Relaxed surfaces of CaY3CuAu3Si4 (Cmcm)

Miller indices refer to the conventional cell with roughly a = 8.4 Å, b = 14.6 Å, c = 8.0 Å. A slab's termination, or an adsorbate's site, needn't be the most stable one. Unless it was free, the lattice is the bulk crystal's, which may come from another functional.

A (111) slab (12 Au, 4 Ca, 4 Cu, 16 Si and 12 Y atoms), relaxed in r2SCAN with the first 24 atoms held:
48
Lattice="8.4863 0 0 -4.0727 10.7696 0 0 0 24.2753" pbc="T T F"
Si 0.036 3.136 10.289
Si 4.287 3.094 10.335
Au -1.994 8.478 10.337
Au 2.258 8.482 10.332
Ca 0 0 10.777
Y 4.243 0 10.777
Y -2.036 5.385 10.777
Y 2.207 5.385 10.777
Au 2.156 2.288 11.221
Au 6.408 2.292 11.217
Si 0.126 7.675 11.218
Si 4.378 7.634 11.264
Si 2.129 0.628 13.045
Au 0.042 6.039 13.016
Si 4.299 6.044 13.011
Cu 6.16 0.593 13.084
Ca 0 2.946 13.457
Y 4.243 2.946 13.457
Y -2.036 8.33 13.457
Y 2.207 8.33 13.457
Cu 2.326 5.298 13.831
Si 6.357 5.263 13.87
Si 0.114 10.617 13.904
Au 4.372 10.622 13.898
Si 4.277 0.28 7.684
Si -1.949 5.597 7.702
Au -0.012 0.255 7.86
Cu 2.065 5.507 7.978
Ca 4.423 7.828 8.083
Y 2.291 2.398 8.187
Y 6.327 2.389 8.185
Y 0.005 7.818 8.248
Si 2.158 10.062 8.398
Si 0.021 4.654 8.481
Au 4.385 4.736 8.463
Cu -1.768 10.235 8.489
Au 6.355 3.598 15.72
Au 2.098 3.641 15.822
Si 0.085 9.227 15.867
Y 4.305 5.907 16.006
Si 4.294 9.106 15.98
Y 2.146 0.642 16.095
Y 6.294 0.552 16.099
Ca 0.018 5.831 16.115
Au 2.17 8.009 16.272
Si -0.031 2.608 16.435
Au -2.044 8.184 16.355
Si 4.23 2.738 16.511

A (021) slab (12 Au, 4 Ca, 4 Cu, 16 Si and 12 Y atoms), relaxed in r2SCAN with the first 24 atoms held:
48
Lattice="8.3142 0 0 -4.1571 10.8712 0 0 0 24.4877" pbc="T T F"
Cu 0 0.357 10.217
Si 4.157 0.229 10.355
Au -2.078 5.667 10.353
Au 2.078 5.667 10.353
Y 2.079 2.518 10.817
Y 6.236 2.518 10.817
Y 0 7.953 10.817
Ca 4.157 7.953 10.817
Si 0 4.806 11.279
Au -2.078 10.24 11.281
Au 2.078 10.24 11.281
Cu 4.157 4.678 11.417
Au 0 3.142 13.071
Si 4.157 3.138 13.075
Si -2.02 8.567 13.082
Si 2.02 8.567 13.082
Ca 0 0 13.527
Y 4.157 0 13.527
Y -2.079 5.436 13.527
Y 2.079 5.436 13.527
Si 2.137 2.304 13.973
Si 6.177 2.304 13.973
Si 0 7.733 13.98
Au 4.157 7.729 13.984
Si 1.992 2.784 7.721
Si 6.322 2.784 7.721
Si 0 8.289 7.74
Au 4.157 8.244 7.946
Ca 4.157 4.965 8.094
Y 0 4.878 8.169
Y -2.014 10.449 8.257
Y 2.014 10.449 8.257
Si 0 1.756 8.418
Si -1.953 7.274 8.43
Si 1.953 7.274 8.43
Au 4.157 1.905 8.488
Cu 0 6.206 15.655
Au 2.23 0.705 15.857
Au 6.084 0.705 15.857
Y 4.157 3.075 16.056
Si 4.157 6.389 16.106
Y -1.945 8.494 16.133
Y 1.945 8.494 16.133
Ca 0 2.958 16.266
Cu 4.157 10.556 16.446
Au 2.103 5.23 16.534
Au 6.211 5.23 16.534
Si 0 10.489 16.853

A (101) slab (24 Au, 8 Ca, 8 Cu, 32 Si and 24 Y atoms), relaxed in r2SCAN with the first 36 atoms held:
96
Lattice="11.5139 0 0 0 14.7968 0 0 0 26.884" pbc="T T F"
Si 1.624 2.467 12.004
Cu 7.381 2.668 12.004
Y 4.503 3.699 12.004
Y 10.26 3.699 12.004
Cu 1.624 4.73 12.004
Si 7.381 4.931 12.004
Au 1.624 9.871 12.004
Si 7.381 9.879 12.004
Y 4.503 11.098 12.004
Y 10.26 11.098 12.004
Si 1.624 12.316 12.004
Au 7.381 12.324 12.004
Y 3.002 0 13.442
Ca 8.759 0 13.442
Si 0.165 1.242 13.402
Au 5.88 1.216 13.442
Au 0.123 6.183 13.442
Si 5.922 6.156 13.402
Ca 3.002 7.398 13.442
Y 8.759 7.398 13.442
Au 5.881 8.614 13.442
Au 0.124 13.581 13.442
Si 0.081 8.64 13.482
Si 5.838 13.555 13.482
Si 4.379 2.481 14.88
Au 10.136 2.473 14.88
Y 1.501 3.699 14.88
Y 7.258 3.699 14.88
Au 4.379 4.926 14.88
Si 10.136 4.918 14.88
Si 10.136 9.865 14.88
Cu 4.379 10.067 14.88
Y 1.501 11.098 14.88
Y 7.258 11.098 14.88
Cu 10.136 12.128 14.88
Si 4.379 12.33 14.88
Ca 9.149 7.501 7.733
Si 6.222 8.799 7.674
Si 0.652 6.113 7.782
Au 6.21 6.377 7.834
Y 3.262 7.371 7.802
Au 0.515 8.597 7.906
Si 4.621 4.844 8.75
Au 10.444 4.99 9.071
Si 4.649 9.789 9.06
Cu 10.436 10.123 9.148
Si 10.478 2.548 9.184
Y 1.746 3.683 9.169
Y 7.539 3.811 9.241
Y 7.6 10.955 9.241
Y 1.643 11.156 9.247
Si 10.48 12.408 9.209
Au 4.755 2.55 9.432
Cu 4.673 12.034 9.38
Au 8.849 1.225 10.416
Y 0.171 0.09 10.484
Si 2.961 1.211 10.452
Au 3.199 6.103 10.491
Au 8.894 8.602 10.525
Si 8.892 13.547 10.46
Au 3.083 13.597 10.506
Ca 5.982 14.779 10.549
Si 8.845 6.148 10.602
Ca 0.282 7.389 10.621
Y 6.005 7.384 10.598
Si 3.24 8.637 10.568
Si 8.52 1.239 16.316
Ca 5.778 7.38 16.335
Si 2.916 13.546 16.282
Y 5.755 14.783 16.286
Ca 11.478 14.788 16.263
Au 2.867 1.204 16.359
Si 2.869 6.148 16.424
Au 8.678 6.199 16.378
Y 0.075 7.488 16.4
Si 8.8 8.609 16.432
Au 8.561 13.501 16.393
Au 2.912 8.623 16.468
Cu 7.088 4.636 17.504
Au 7.005 9.948 17.452
Y 4.161 3.556 17.643
Y 10.118 3.757 17.637
Y 4.222 11.21 17.643
Cu 1.325 2.725 17.736
Si 1.281 5.01 17.675
Si 1.283 9.946 17.7
Y 10.014 11.081 17.715
Si 7.111 2.39 17.824
Au 1.316 12.389 17.813
Si 7.139 12.243 18.134
Au 11.246 1.198 18.978
Au 5.551 13.775 19.05
Si 11.108 13.512 19.102
Y 8.498 14.769 19.082
Ca 2.612 0.102 19.151
Si 5.539 1.4 19.211

A (001) slab (12 Au, 4 Ca, 4 Cu, 16 Si and 12 Y atoms), relaxed in r2SCAN with the first 24 atoms held:
48
Lattice="8.3142 0 0 -4.1571 7.3984 0 0 0 29.2392" pbc="T T F"
Ca 0 0 11.633
Y 4.157 0 11.633
Y -2.079 3.699 11.633
Y 2.079 3.699 11.633
Si 2.137 1.242 13.624
Si 6.177 1.242 13.624
Au 0 2.473 13.624
Si 4.157 2.467 13.624
Cu 4.157 4.73 13.624
Si 0 4.918 13.624
Au -2.078 6.183 13.624
Au 2.078 6.183 13.624
Ca 0 0 15.615
Y 4.157 0 15.615
Y -2.079 3.699 15.615
Y 2.079 3.699 15.615
Au 2.079 1.216 17.607
Au 6.235 1.216 17.607
Si 4.157 2.481 17.607
Cu 0 2.668 17.607
Si 0 4.931 17.607
Au 4.157 4.926 17.607
Si -2.02 6.156 17.607
Si 2.02 6.156 17.607
Ca 0 0.1 7.826
Y 0 7.064 7.787
Y -1.865 3.805 7.883
Y 1.865 3.805 7.883
Si 4.157 2.437 8.897
Au 2.135 1.231 9.565
Au 6.179 1.231 9.565
Au 4.157 4.847 9.642
Cu 0 2.613 9.733
Si -2.039 6.152 9.653
Si 2.039 6.152 9.653
Si 0 4.925 9.798
Y 0 7.356 19.618
Y 2.114 3.71 19.678
Y 6.2 3.71 19.678
Ca 4.157 7.362 19.652
Si 2.166 1.251 21.527
Si 6.148 1.251 21.527
Au 0 2.363 21.485
Si 0 4.804 21.503
Au -2.001 6.18 21.547
Au 2.001 6.18 21.547
Cu 4.157 4.691 21.552
Si 4.157 2.361 21.688
